Relaxed surfaces of BaN9Sc12Al6 (P-31m)

Miller indices refer to the conventional cell with roughly a = 5.5 Å, c = 17.5 Å. A slab's termination, or an adsorbate's site, needn't be the most stable one. Unless it was free, the lattice is the bulk crystal's, which may come from another functional.

A (0001) slab with Ba beyond the crystal's formula (Al6Ba2N9Sc12), relaxed in r2SCAN:
29
Lattice="5.5007 0 0 -2.7504 4.7637 0 0 0 33.4771" pbc="T T F"
Ba 0 0 8.278
Al 2.808 0 10.548
Al 1.346 2.332 10.548
Al -1.404 2.432 10.548
Sc 0 0 12.729
Sc 2.75 1.588 13.023
Sc 0 3.176 13.023
N 1.802 0 14.091
N -0.901 1.561 14.091
N 1.849 3.203 14.091
Sc 3.681 0 15.471
Sc 0.91 1.576 15.471
Sc -1.841 3.188 15.471
N 0 0 16.739
N 2.75 1.588 16.739
N 0 3.176 16.739
Sc 1.819 0 18.006
Sc -0.91 1.576 18.006
Sc 1.841 3.188 18.006
N 3.698 0 19.386
N 0.901 1.561 19.386
N -1.849 3.203 19.386
Sc 2.75 1.588 20.455
Sc 0 3.176 20.455
Sc 0 0 20.748
Al 2.693 0 22.929
Al -1.346 2.332 22.929
Al 1.404 2.432 22.929
Ba 0 0 25.199

A (0001) slab with Al4Ba2N9Sc12 beyond the crystal's formula (Al10Ba3N18Sc24), relaxed in r2SCAN:
55
Lattice="5.5007 0 0 -2.7504 4.7637 0 0 0 51.1542" pbc="T T F"
Ba 3.667 0 9.039
Al 0.917 1.588 10.554
Al -1.833 3.176 10.554
Sc 0.029 0 12.934
Sc 2.735 1.614 12.932
Sc -0.016 3.15 12.932
N 1.839 0 14.086
N 4.58 1.581 14.086
N 1.83 3.183 14.086
Sc 3.662 0 15.469
Sc 0.918 1.592 15.484
Sc 3.669 3.172 15.484
N 0.001 0 16.739
N 2.749 1.59 16.735
N -0.002 3.174 16.735
Sc 1.815 0 18.013
Sc 4.592 1.57 18.013
Sc 1.842 3.193 18.013
N 3.693 0 19.382
N 0.902 1.564 19.384
N 3.652 3.2 19.384
Sc 2.749 1.588 20.459
Sc -0.001 3.176 20.459
Sc 5.5 0 20.777
Al 2.676 0 22.927
Al -1.338 2.317 22.928
Al 1.413 2.447 22.928
Ba 0 0 25.577
Al 2.824 0 28.227
Al 1.338 2.317 28.226
Al -1.413 2.447 28.226
Sc 0.001 0 30.377
Sc 2.751 1.588 30.696
Sc 0.001 3.176 30.696
N 1.808 0 31.772
N -0.902 1.564 31.771
N 1.848 3.2 31.771
Sc 3.686 0 33.141
Sc 0.909 1.57 33.141
Sc -1.842 3.193 33.141
N 5.499 0 34.416
N 2.752 1.59 34.419
N 0.002 3.174 34.419
Sc 1.839 0 35.685
Sc -0.918 1.592 35.67
Sc 1.832 3.172 35.67
N 3.661 0 37.069
N 0.921 1.581 37.069
N -1.83 3.183 37.069
Sc 5.472 0 38.22
Sc 2.766 1.614 38.222
Sc 0.016 3.15 38.222
Al -0.917 1.588 40.601
Al 1.833 3.176 40.601
Ba 1.834 0 42.115

A (0001) slab with Al4Ba3N9Sc12 beyond the crystal's formula (Al22Ba6N36Sc48), relaxed in r2SCAN:
112
Lattice="5.5007 0 0 0 9.5275 0 0 0 51.1542" pbc="T T F"
Ba 3.648 5.6 8.517
Ba 0.113 1.456 9.044
Al 2.997 2.977 10.52
Al 0.85 4.746 10.476
Al 1.405 7.435 10.482
Al 2.753 0.27 10.562
Al 4.383 7.861 10.656
Sc 5.486 3.193 12.876
Sc 2.714 4.774 12.883
Sc 0.017 6.357 12.947
Sc 0.029 9.476 12.874
Sc 2.75 1.601 13.035
Sc 2.761 7.956 13.017
N 4.608 1.576 14.049
N 4.565 4.757 14.037
N 1.815 3.194 14.085
N 1.841 6.342 14.097
N 4.601 7.949 14.129
N 1.823 9.524 14.122
Sc 0.907 1.594 15.473
Sc 3.67 3.185 15.475
Sc 0.914 4.76 15.467
Sc 3.671 6.351 15.481
Sc 0.913 7.937 15.491
Sc 3.676 9.524 15.498
N 0 0.004 16.748
N 2.752 1.593 16.735
N 5.495 3.179 16.728
N 2.75 4.761 16.733
N 0 6.346 16.74
N 2.753 7.938 16.746
Sc 1.815 0.003 18.014
Sc 4.592 1.576 18.013
Sc 1.843 3.192 18.009
Sc 4.567 4.764 18.011
Sc 1.843 6.334 18.012
Sc 4.593 7.955 18.02
N 3.695 0.001 19.387
N 0.903 1.567 19.383
N 3.653 3.201 19.383
N 0.945 4.763 19.383
N 3.654 6.327 19.385
N 0.903 7.964 19.386
Sc 2.75 1.589 20.458
Sc 0 3.176 20.458
Sc 0.001 6.351 20.459
Sc 2.75 7.94 20.459
Sc 0 0.001 20.78
Sc 2.751 4.764 20.776
Al 2.674 0 22.93
Al 4.163 2.316 22.928
Al 1.412 2.447 22.929
Al 5.423 4.764 22.93
Al 1.413 7.08 22.93
Al 4.163 7.211 22.929
Ba 0 0 25.577
Ba 2.75 4.764 25.577
Al 2.827 0 28.224
Al 1.337 2.316 28.225
Al 4.088 2.447 28.224
Al 0.077 4.764 28.224
Al 4.089 7.08 28.226
Al 1.338 7.211 28.226
Sc 2.75 4.764 30.378
Sc 0 9.526 30.374
Sc 2.751 1.588 30.695
Sc 5.5 3.176 30.695
Sc 0 6.351 30.696
Sc 2.751 7.938 30.696
N 4.598 1.563 31.768
N 1.847 3.2 31.769
N 4.556 4.765 31.771
N 1.848 6.327 31.771
N 4.598 7.96 31.772
N 1.806 9.526 31.767
Sc 0.907 1.573 33.135
Sc 3.658 3.194 33.142
Sc 0.934 4.763 33.143
Sc 3.658 6.336 33.146
Sc 0.909 7.952 33.141
Sc 3.686 9.524 33.14
N 2.747 1.589 34.408
N 0 3.181 34.414
N 2.75 4.766 34.422
N 0.006 6.349 34.426
N 2.749 7.934 34.419
N 0 9.523 34.407
Sc 1.824 0.004 35.657
Sc 4.588 1.59 35.663
Sc 1.829 3.177 35.673
Sc 4.587 4.768 35.687
Sc 1.831 6.342 35.679
Sc 4.594 7.934 35.681
N 3.677 0.003 37.032
N 0.9 1.578 37.025
N 3.66 3.185 37.057
N 0.936 4.771 37.117
N 3.686 6.333 37.069
N 0.892 7.952 37.105
Sc 2.739 1.571 38.138
Sc 2.75 7.926 38.12
Sc 5.483 3.17 38.207
Sc 5.472 0.051 38.28
Sc 2.787 4.753 38.271
Sc 0.015 6.335 38.278
Al 1.118 1.667 40.498
Al 2.504 6.55 40.635
Al 2.748 9.257 40.592
Al 4.096 2.092 40.672
Al 4.651 4.782 40.678
Ba 5.387 8.072 42.11
Ba 1.852 3.927 42.637
